Relaxed surfaces of AlZnAsSe (R3m)

Miller indices refer to the conventional cell with roughly a = 4.0 Å, c = 19.5 Å. A slab's termination, or an adsorbate's site, needn't be the most stable one. Unless it was free, the lattice is the bulk crystal's, which may come from another functional.

A (11-20) slab (7 Al, 7 As, 7 Se and 7 Zn atoms), relaxed in r2SCAN+rVV10:
28
Lattice="6.9178 0 0 -2.3092 6.5262 0 0 0 25.9305" pbc="T T F"
As -0.135 2.518 6.71
Se 2.354 5.724 6.85
Zn 1.96 3.386 7.437
Al 6.694 0.26 7.455
Al -1.061 3.198 8.86
Zn 1.196 6.474 8.896
Se 3.544 2.415 8.999
As -1.077 5.647 8.98
As 0.013 2.408 10.938
Zn 2.297 3.203 10.993
Se 2.403 5.684 10.953
Al -2.209 6.495 10.986
Se 3.542 2.413 12.965
Al -1.076 3.22 12.965
As -1.088 5.655 12.965
Zn 1.188 6.463 12.965
Zn 2.297 3.203 14.937
Al -2.209 6.495 14.945
As 0.013 2.408 14.993
Se 2.403 5.684 14.978
Se 3.544 2.415 16.932
As -1.077 5.647 16.95
Zn 1.196 6.474 17.034
Al -1.061 3.198 17.071
Al 6.694 0.26 18.476
Zn 1.96 3.386 18.494
Se 2.354 5.724 19.08
As -0.135 2.518 19.221

A (01-18) slab (7 Al, 7 As, 7 Se and 7 Zn atoms), relaxed in r2SCAN+rVV10 with the first 12 atoms held:
28
Lattice="3.9968 0 0 0 11.3017 0 0 0 25.9934" pbc="T T F"
Se 1.998 1.424 11.034
Al 0 5.658 11.028
As 1.998 7.044 10.991
Zn 0 11.264 10.965
Al 1.998 2.831 13.025
As 0 4.217 12.988
Zn 1.998 8.437 12.962
Se 0 9.899 13.031
Al 0 0.004 15.022
As 1.998 1.39 14.985
Zn 0 5.61 14.959
Se 1.998 7.072 15.029
As 1.998 1.557 6.716
Se 1.998 7.183 6.922
Al 0 0.42 7.415
Zn 0 6.023 7.545
Zn 1.998 2.682 8.851
Al 1.998 8.489 8.999
As 0 9.872 8.979
Se 0 4.193 9.067
Se 0 4.185 16.994
As 0 9.872 16.992
Zn 1.998 2.668 17.061
Al 1.998 8.483 17.077
Al 0 6.036 18.471
Zn 0 0.388 18.564
Se 1.998 1.559 19.209
As 1.998 7.163 19.156
